Relaxed structures from a DFT study of Ga on Cu's site at the 1/2⟨110⟩ 60° dislocation in Cu (Fm-3m)

They can include metastable forms and reference structures, such as a clean host or a free molecule. Learned potentials proposed many of the starting structures, and made any amorphous part.

The defect in the dipole's cell (Cu629Ga), relaxed in PBEsol with the first 423 atoms held:
630
Lattice="38.3183 0 -0.6299 1.134 24.7042 0.6525 0 0 7.559" pbc="T T T"
Cu 37.302 9.267 -0.253
Cu 34.447 11.239 -0.177
Cu 31.819 0.883 -0.057
Cu 25.798 4.902 -0.086
Cu 21.376 4.965 -0.121
Cu 16.905 5.121 -0.135
Cu 22.924 6.986 -0.073
Cu 27.272 6.958 -0.053
Cu 31.613 7.018 -0.056
Cu 18.603 7.118 -0.092
Cu 35.933 7.139 -0.117
Cu 33.022 9.123 -0.106
Cu 30.176 11.139 -0.064
Cu 36.321 1.027 0.007
Cu 33.232 2.956 -0.027
Cu 37.722 3.107 0.033
Cu 30.205 4.933 -0.049
Cu 34.618 5.036 -0.019
Cu 24.434 9.028 -0.037
Cu 28.729 9.04 -0.048
Cu 20.152 9.137 -0.045
Cu 1.882 7.311 0.271
Cu 34.638 21.572 0.59
Cu 36.044 23.65 0.636
Cu 2.519 1.179 0.718
Cu 0.779 5.183 0.729
Cu 37.773 19.651 0.664
Cu 39.147 21.733 0.676
Cu 3.948 3.23 0.837
Cu 36.519 17.538 0.844
Cu 7.054 1.239 0.867
Cu 38.01 13.446 0.908
Cu 11.574 1.232 0.953
Cu 8.514 3.272 1.002
Cu 5.376 5.264 1.049
Cu 36.582 11.314 0.997
Cu 35.155 15.408 1.004
Cu 13.071 3.241 1.051
Cu 19.151 5.034 1.129
Cu 14.624 5.216 1.125
Cu 9.965 5.306 1.124
Cu 38.073 7.225 1.056
Cu 35.164 9.186 1.094
Cu 33.741 13.292 1.095
Cu 34.068 0.947 1.237
Cu 31.001 2.902 1.207
Cu 23.59 4.921 1.154
Cu 28.002 4.907 1.194
Cu 32.408 4.977 1.225
Cu 20.756 7.04 1.176
Cu 25.098 6.959 1.198
Cu 29.444 6.98 1.209
Cu 33.777 7.071 1.185
Cu 16.478 7.215 1.163
Cu 8.213 7.37 1.197
Cu 12.332 7.409 1.169
Cu 26.582 9.021 1.222
Cu 22.288 9.067 1.22
Cu 30.876 9.075 1.191
Cu 18.027 9.23 1.212
Cu 13.807 9.441 1.219
Cu 9.595 9.493 1.25
Cu 32.311 11.181 1.15
Cu 35.471 3.026 1.258
Cu 36.843 5.107 1.274
Cu 5.38 9.435 1.33
Cu 6.79 11.538 1.327
Cu 15.279 11.455 1.26
Cu 11.032 11.574 1.276
Cu 8.23 13.638 1.325
Cu 12.496 13.624 1.302
Cu 9.696 15.72 1.333
Cu 13.987 15.659 1.337
Cu 6.839 17.767 1.347
Cu 3.883 19.775 1.335
Cu 2.234 23.81 1.326
Cu 4.005 7.338 1.35
Cu 2.533 11.462 1.442
Cu 3.964 13.57 1.393
Cu 1.111 15.571 1.445
Cu 5.401 15.675 1.358
Cu 2.503 17.683 1.365
Cu 11.186 17.778 1.36
Cu 8.288 19.837 1.367
Cu 12.703 19.811 1.406
Cu 5.296 21.849 1.355
Cu 9.753 21.882 1.421
Cu 6.732 23.905 1.412
Cu 1.119 9.351 1.524
Cu 14.21 21.822 1.469
Cu 11.227 23.913 1.505
Cu 0.26 1.11 1.93
Cu 35.528 19.575 1.856
Cu 36.899 21.653 1.904
Cu 33.785 23.576 1.852
Cu 38.3 23.733 1.927
Cu 1.669 3.186 1.986
Cu 38.663 17.619 2.031
Cu 4.785 1.219 2.052
Cu 9.318 1.248 2.18
Cu 13.827 1.177 2.232
Cu 6.231 3.251 2.2
Cu 3.078 5.236 2.17
Cu 38.716 11.397 2.162
Cu 37.29 15.494 2.156
Cu 34.39 17.446 2.242
Cu 15.343 3.156 2.32
Cu 10.794 3.279 2.294
Cu 37.302 9.267 2.267
Cu 34.447 11.239 2.343
Cu 35.876 13.363 2.262
Cu 25.798 4.902 2.434
Cu 21.376 4.965 2.399
Cu 16.905 5.121 2.384
Cu 7.662 5.286 2.365
Cu 12.299 5.29 2.387
Cu 22.924 6.986 2.447
Cu 18.603 7.118 2.427
Cu 35.933 7.139 2.403
Cu 14.389 7.326 2.424
Cu 10.282 7.41 2.438
Cu 33.022 9.123 2.414
Cu 31.819 0.883 2.463
Cu 36.321 1.027 2.526
Cu 33.232 2.956 2.492
Cu 30.205 4.933 2.47
Cu 34.618 5.036 2.501
Cu 27.272 6.958 2.466
Cu 31.613 7.018 2.463
Cu 6.117 7.343 2.503
Cu 24.434 9.028 2.483
Cu 28.729 9.04 2.472
Cu 20.152 9.137 2.475
Cu 15.915 9.339 2.473
Cu 7.49 9.461 2.54
Cu 11.7 9.499 2.49
Cu 30.176 11.139 2.456
Cu 17.398 11.351 2.517
Cu 13.156 11.537 2.525
Cu 37.722 3.107 2.552
Cu 4.665 11.505 2.634
Cu 8.911 11.566 2.556
Cu 6.098 13.609 2.611
Cu 10.362 13.648 2.569
Cu 14.627 13.561 2.56
Cu 7.548 15.706 2.6
Cu 11.843 15.705 2.593
Cu 4.669 17.732 2.61
Cu 13.359 17.744 2.632
Cu 9.011 17.784 2.611
Cu 1.675 19.72 2.579
Cu 6.086 19.815 2.609
Cu 10.493 19.836 2.647
Cu 3.066 21.799 2.589
Cu 7.524 21.876 2.647
Cu 4.482 23.87 2.623
Cu 3.256 9.406 2.669
Cu 1.828 13.517 2.715
Cu 3.254 15.63 2.651
Cu 11.98 21.866 2.709
Cu 8.982 23.918 2.724
Cu 1.882 7.311 2.79
Cu 13.468 23.881 2.791
Cu 34.638 21.572 3.11
Cu 2.519 1.179 3.238
Cu 0.779 5.183 3.249
Cu 37.773 19.651 3.183
Cu 39.147 21.733 3.195
Cu 36.044 23.65 3.156
Cu 7.054 1.239 3.387
Cu 3.948 3.23 3.357
Cu 38.01 13.446 3.427
Cu 36.519 17.538 3.364
Cu 11.574 1.232 3.472
Cu 8.514 3.272 3.521
Cu 36.582 11.314 3.517
Cu 35.155 15.408 3.524
Cu 13.071 3.241 3.571
Cu 19.151 5.034 3.649
Cu 14.624 5.216 3.644
Cu 5.376 5.264 3.569
Cu 9.965 5.306 3.644
Cu 38.073 7.225 3.576
Cu 35.164 9.186 3.614
Cu 33.741 13.292 3.615
Cu 31.001 2.902 3.727
Cu 23.59 4.921 3.674
Cu 28.002 4.907 3.713
Cu 32.408 4.977 3.744
Cu 20.756 7.04 3.696
Cu 25.098 6.959 3.718
Cu 29.444 6.98 3.729
Cu 33.777 7.071 3.705
Cu 16.478 7.215 3.683
Cu 8.213 7.37 3.717
Cu 12.332 7.409 3.689
Cu 26.582 9.021 3.741
Cu 22.288 9.067 3.739
Cu 30.876 9.075 3.711
Cu 18.027 9.23 3.732
Cu 13.807 9.441 3.739
Cu 32.311 11.181 3.669
Cu 34.068 0.947 3.757
Cu 35.471 3.026 3.777
Cu 36.843 5.107 3.793
Cu 5.38 9.435 3.849
Cu 9.595 9.493 3.769
Cu 6.79 11.538 3.847
Cu 15.279 11.455 3.779
Cu 11.032 11.574 3.796
Cu 8.23 13.638 3.844
Cu 12.496 13.624 3.822
Cu 2.234 23.81 3.846
Cu 4.005 7.338 3.87
Cu 3.964 13.57 3.913
Cu 5.401 15.675 3.878
Cu 9.696 15.72 3.853
Cu 13.987 15.659 3.857
Cu 2.503 17.683 3.885
Cu 6.839 17.767 3.866
Cu 11.186 17.778 3.88
Cu 3.883 19.775 3.854
Cu 8.288 19.837 3.887
Cu 12.703 19.811 3.925
Cu 5.296 21.849 3.875
Cu 9.753 21.882 3.941
Cu 6.732 23.905 3.932
Cu 1.119 9.351 4.043
Cu 2.533 11.462 3.961
Cu 1.111 15.571 3.965
Cu 14.21 21.822 3.989
Cu 11.227 23.913 4.024
Cu 0.26 1.11 4.449
Cu 35.528 19.575 4.376
Cu 36.899 21.653 4.424
Cu 33.785 23.576 4.372
Cu 38.3 23.733 4.447
Cu 1.669 3.186 4.505
Cu 38.663 17.619 4.55
Cu 4.785 1.219 4.571
Cu 9.318 1.248 4.7
Cu 6.231 3.251 4.719
Cu 3.078 5.236 4.69
Cu 38.716 11.397 4.681
Cu 37.29 15.494 4.676
Cu 13.827 1.177 4.751
Cu 15.343 3.156 4.84
Cu 10.794 3.279 4.814
Cu 37.302 9.267 4.786
Cu 35.876 13.363 4.781
Cu 34.39 17.446 4.762
Cu 21.376 4.965 4.919
Cu 16.905 5.121 4.904
Cu 7.662 5.286 4.885
Cu 12.299 5.29 4.907
Cu 18.603 7.118 4.947
Cu 35.933 7.139 4.922
Cu 14.389 7.326 4.943
Cu 33.022 9.123 4.934
Cu 34.447 11.239 4.862
Cu 31.819 0.883 4.982
Cu 36.321 1.027 5.046
Cu 33.232 2.956 5.012
Cu 25.798 4.902 4.953
Cu 30.205 4.933 4.99
Cu 34.618 5.036 5.02
Cu 22.924 6.986 4.966
Cu 27.272 6.958 4.986
Cu 31.613 7.018 4.983
Cu 6.117 7.343 5.022
Cu 10.282 7.41 4.958
Cu 24.434 9.028 5.003
Cu 28.729 9.04 4.992
Cu 20.152 9.137 4.994
Cu 15.915 9.339 4.992
Cu 11.7 9.499 5.01
Cu 30.176 11.139 4.975
Cu 17.398 11.351 5.037
Cu 13.156 11.537 5.045
Cu 37.722 3.107 5.072
Cu 7.49 9.461 5.06
Cu 8.911 11.566 5.076
Cu 6.098 13.609 5.131
Cu 10.362 13.648 5.089
Cu 14.627 13.561 5.08
Cu 7.548 15.706 5.12
Cu 11.843 15.705 5.113
Cu 4.669 17.732 5.129
Cu 9.011 17.784 5.13
Cu 1.675 19.72 5.099
Cu 6.086 19.815 5.129
Cu 3.066 21.799 5.109
Cu 4.482 23.87 5.142
Cu 3.256 9.406 5.188
Cu 4.665 11.505 5.153
Cu 1.828 13.517 5.234
Cu 3.254 15.63 5.17
Cu 13.359 17.744 5.151
Cu 10.493 19.836 5.167
Cu 7.524 21.876 5.167
Cu 11.98 21.866 5.229
Cu 8.982 23.918 5.244
Cu 1.882 7.311 5.31
Cu 13.468 23.881 5.311
Cu 34.638 21.571 5.63
Cu 37.773 19.651 5.703
Cu 39.147 21.733 5.715
Cu 36.044 23.65 5.675
Cu 2.519 1.179 5.758
Cu 0.779 5.183 5.768
Cu 7.054 1.239 5.907
Cu 3.948 3.23 5.877
Cu 38.01 13.446 5.947
Cu 36.519 17.538 5.883
Cu 11.574 1.232 5.992
Cu 8.514 3.272 6.041
Cu 36.582 11.314 6.036
Cu 35.155 15.408 6.043
Cu 13.071 3.241 6.09
Cu 5.376 5.264 6.088
Cu 38.073 7.225 6.096
Cu 35.164 9.186 6.133
Cu 33.741 13.292 6.134
Cu 31.001 2.902 6.247
Cu 23.59 4.921 6.194
Cu 28.002 4.907 6.233
Cu 19.151 5.034 6.168
Cu 14.624 5.216 6.164
Cu 9.965 5.306 6.164
Cu 20.756 7.04 6.215
Cu 25.098 6.959 6.237
Cu 29.444 6.98 6.249
Cu 33.777 7.071 6.224
Cu 16.478 7.215 6.202
Cu 8.213 7.37 6.236
Cu 12.332 7.409 6.209
Cu 30.876 9.075 6.231
Cu 32.311 11.181 6.189
Cu 34.068 0.947 6.277
Cu 35.471 3.026 6.297
Cu 32.408 4.977 6.264
Cu 36.843 5.107 6.313
Cu 26.582 9.021 6.261
Cu 22.288 9.067 6.259
Cu 18.027 9.23 6.251
Cu 13.807 9.441 6.258
Cu 9.595 9.493 6.289
Cu 15.279 11.455 6.299
Cu 11.032 11.574 6.316
Cu 12.496 13.624 6.342
Cu 4.005 7.338 6.389
Cu 5.38 9.435 6.369
Cu 6.79 11.538 6.367
Cu 3.964 13.57 6.433
Cu 8.23 13.638 6.364
Cu 5.401 15.675 6.397
Cu 9.696 15.72 6.373
Cu 13.987 15.659 6.377
Cu 2.503 17.683 6.404
Cu 6.839 17.767 6.386
Cu 11.186 17.778 6.4
Cu 3.883 19.775 6.374
Cu 8.288 19.837 6.406
Cu 12.703 19.811 6.445
Cu 5.296 21.849 6.395
Cu 2.234 23.81 6.365
Cu 2.533 11.462 6.481
Cu 1.111 15.571 6.484
Cu 14.21 21.822 6.509
Cu 9.753 21.882 6.461
Cu 6.732 23.905 6.452
Cu 11.227 23.913 6.544
Cu 1.119 9.351 6.563
Cu 35.528 19.575 6.895
Cu 36.899 21.653 6.944
Cu 33.785 23.576 6.892
Cu 0.26 1.11 6.969
Cu 1.669 3.186 7.025
Cu 38.3 23.733 6.966
Cu 4.785 1.219 7.091
Cu 38.663 17.619 7.07
Cu 9.318 1.248 7.22
Cu 6.231 3.251 7.239
Cu 3.078 5.236 7.209
Cu 38.716 11.397 7.201
Cu 37.29 15.494 7.196
Cu 13.827 1.177 7.271
Cu 10.794 3.279 7.334
Cu 35.876 13.363 7.301
Cu 34.39 17.446 7.281
Cu 15.343 3.156 7.359
Cu 7.662 5.286 7.405
Cu 12.299 5.29 7.426
Cu 6.117 7.343 7.542
Cu 14.389 7.326 7.463
Cu 10.282 7.41 7.478
Cu 15.915 9.339 7.512
Cu 11.7 9.499 7.53
Cu 7.49 9.461 7.58
Cu 17.398 11.351 7.556
Cu 13.156 11.537 7.565
Cu 8.911 11.566 7.595
Cu 10.362 13.648 7.61
Cu 14.627 13.561 7.599
Cu 7.548 15.706 7.64
Cu 11.843 15.705 7.633
Cu 4.669 17.732 7.649
Cu 1.675 19.72 7.619
Cu 6.086 19.815 7.648
Cu 3.066 21.799 7.628
Cu 3.256 9.406 7.708
Cu 4.665 11.505 7.673
Cu 6.098 13.609 7.651
Cu 3.254 15.63 7.69
Cu 13.359 17.744 7.671
Cu 9.011 17.784 7.651
Cu 10.493 19.836 7.686
Cu 7.524 21.876 7.688
Cu 11.98 21.866 7.75
Cu 4.482 23.87 7.662
Cu 1.828 13.517 7.754
Cu 8.982 23.918 7.763
Cu 13.468 23.881 7.83
Cu 18.337 0.993 -0.262
Cu 27.322 0.826 -0.156
Cu 22.831 0.852 -0.228
Cu 19.851 2.971 -0.183
Cu 24.317 2.87 -0.147
Cu 28.773 2.87 -0.083
Cu 31.608 13.243 -0.092
Cu 25.913 11.089 -0.016
Cu 21.645 11.159 -0.004
Cu 23.115 13.184 0.029
Cu 27.361 13.179 -0.007
Cu 28.778 15.286 0.005
Cu 30.156 17.398 0.032
Cu 24.568 15.227 0.062
Cu 20.349 15.369 0.082
Cu 25.982 17.326 0.11
Cu 21.854 17.371 0.131
Ga 24.036 19.447 0.172
Cu 28.665 19.461 0.2
Cu 20.95 21.566 0.241
Cu 25.538 21.472 0.271
Cu 22.473 23.551 0.33
Cu 33.242 19.514 0.437
Cu 30.088 21.497 0.38
Cu 26.993 23.5 0.388
Cu 31.526 23.531 0.526
Cu 20.587 0.909 1.012
Cu 16.083 1.09 0.986
Cu 25.074 0.825 1.06
Cu 22.087 2.906 1.092
Cu 26.545 2.858 1.143
Cu 17.604 3.059 1.067
Cu 29.571 0.844 1.158
Cu 28.044 11.107 1.225
Cu 29.482 13.209 1.219
Cu 30.892 15.31 1.21
Cu 32.268 17.402 1.166
Cu 23.778 11.104 1.252
Cu 19.518 11.245 1.256
Cu 25.241 13.159 1.276
Cu 20.991 13.259 1.296
Cu 16.752 13.47 1.3
Cu 22.459 15.271 1.335
Cu 26.673 15.251 1.3
Cu 18.241 15.485 1.344
Cu 28.055 17.378 1.35
Cu 23.916 17.306 1.387
Cu 19.784 17.499 1.394
Cu 15.521 17.683 1.383
Cu 26.395 19.437 1.442
Cu 21.657 19.499 1.441
Cu 17.143 19.687 1.429
Cu 30.942 19.481 1.532
Cu 23.223 21.496 1.52
Cu 18.692 21.662 1.493
Cu 15.712 23.816 1.549
Cu 27.809 21.479 1.57
Cu 24.729 23.503 1.612
Cu 20.217 23.632 1.575
Cu 29.258 23.509 1.708
Cu 32.365 21.517 1.751
Cu 22.831 0.85 2.291
Cu 18.337 0.994 2.258
Cu 19.851 2.971 2.337
Cu 27.32 0.824 2.364
Cu 24.317 2.869 2.373
Cu 28.773 2.869 2.437
Cu 31.608 13.243 2.428
Cu 33.019 15.344 2.381
Cu 25.912 11.089 2.503
Cu 21.645 11.16 2.516
Cu 23.116 13.185 2.549
Cu 27.361 13.179 2.513
Cu 28.779 15.286 2.524
Cu 18.871 13.363 2.559
Cu 24.57 15.23 2.582
Cu 20.351 15.373 2.602
Cu 16.12 15.583 2.602
Cu 25.976 17.334 2.633
Cu 30.155 17.398 2.552
Cu 17.667 17.601 2.65
Cu 21.862 17.382 2.654
Cu 24.03 19.439 2.701
Cu 28.664 19.46 2.722
Cu 19.389 19.598 2.695
Cu 14.917 19.761 2.68
Cu 16.446 21.752 2.743
Cu 25.521 21.463 2.795
Cu 20.954 21.565 2.762
Cu 17.962 23.727 2.822
Cu 30.085 21.495 2.9
Cu 26.989 23.494 2.908
Cu 22.471 23.552 2.851
Cu 33.242 19.514 2.956
Cu 31.524 23.53 3.045
Cu 20.587 0.91 3.532
Cu 16.083 1.09 3.506
Cu 25.073 0.823 3.58
Cu 22.087 2.906 3.611
Cu 17.603 3.059 3.587
Cu 29.57 0.842 3.677
Cu 26.544 2.857 3.662
Cu 28.044 11.107 3.745
Cu 29.481 13.209 3.739
Cu 30.892 15.31 3.73
Cu 32.267 17.402 3.685
Cu 23.778 11.105 3.772
Cu 19.518 11.246 3.776
Cu 25.241 13.161 3.795
Cu 20.991 13.261 3.816
Cu 16.752 13.47 3.82
Cu 26.675 15.251 3.819
Cu 22.461 15.274 3.854
Cu 18.241 15.485 3.864
Cu 23.919 17.313 3.904
Cu 28.054 17.378 3.868
Cu 19.783 17.499 3.913
Cu 15.523 17.684 3.902
Cu 17.142 19.688 3.949
Cu 26.368 19.436 3.953
Cu 21.688 19.503 3.953
Cu 23.232 21.489 4.03
Cu 18.694 21.662 4.012
Cu 30.945 19.481 4.052
Cu 27.803 21.473 4.089
Cu 24.727 23.503 4.133
Cu 20.216 23.632 4.095
Cu 15.712 23.816 4.069
Cu 29.254 23.506 4.227
Cu 32.365 21.517 4.27
Cu 22.831 0.851 4.811
Cu 18.338 0.994 4.778
Cu 27.319 0.824 4.884
Cu 24.317 2.869 4.892
Cu 19.851 2.972 4.857
Cu 31.608 13.243 4.948
Cu 33.019 15.344 4.901
Cu 28.772 2.869 4.956
Cu 25.912 11.09 5.023
Cu 21.645 11.159 5.035
Cu 27.361 13.178 5.033
Cu 28.779 15.286 5.044
Cu 23.116 13.186 5.068
Cu 18.871 13.363 5.078
Cu 24.57 15.23 5.1
Cu 20.351 15.373 5.121
Cu 16.12 15.583 5.122
Cu 25.976 17.336 5.15
Cu 30.155 17.398 5.071
Cu 21.861 17.383 5.167
Cu 17.668 17.601 5.17
Cu 24.031 19.439 5.198
Cu 28.667 19.46 5.237
Cu 19.39 19.598 5.211
Cu 14.917 19.761 5.2
Cu 25.523 21.463 5.306
Cu 20.955 21.566 5.278
Cu 16.446 21.752 5.263
Cu 17.962 23.727 5.342
Cu 30.086 21.496 5.42
Cu 26.988 23.495 5.428
Cu 22.472 23.552 5.369
Cu 33.242 19.514 5.476
Cu 31.525 23.53 5.565
Cu 16.083 1.09 6.025
Cu 25.073 0.826 6.1
Cu 20.587 0.909 6.051
Cu 22.087 2.907 6.131
Cu 17.604 3.058 6.107
Cu 29.572 0.844 6.197
Cu 26.544 2.858 6.182
Cu 30.891 15.31 6.249
Cu 32.267 17.402 6.205
Cu 23.778 11.104 6.292
Cu 28.044 11.107 6.265
Cu 19.518 11.245 6.296
Cu 25.241 13.16 6.315
Cu 29.482 13.209 6.258
Cu 20.991 13.259 6.335
Cu 16.752 13.47 6.339
Cu 26.673 15.251 6.337
Cu 22.459 15.272 6.374
Cu 18.241 15.485 6.383
Cu 23.917 17.306 6.418
Cu 28.055 17.378 6.387
Cu 19.784 17.499 6.433
Cu 15.522 17.683 6.422
Cu 26.397 19.438 6.464
Cu 21.658 19.499 6.466
Cu 17.143 19.687 6.469
Cu 23.225 21.495 6.542
Cu 18.693 21.661 6.531
Cu 30.943 19.481 6.572
Cu 27.81 21.479 6.607
Cu 20.217 23.632 6.614
Cu 15.712 23.816 6.589
Cu 24.729 23.504 6.652
Cu 29.258 23.509 6.747
Cu 32.366 21.517 6.79
Cu 33.019 15.344 7.421
Cu 18.871 13.362 7.598
Cu 16.12 15.582 7.641
Cu 17.667 17.6 7.69
Cu 19.388 19.597 7.733
Cu 14.917 19.761 7.719
Cu 16.446 21.752 7.782
Cu 17.963 23.727 7.862
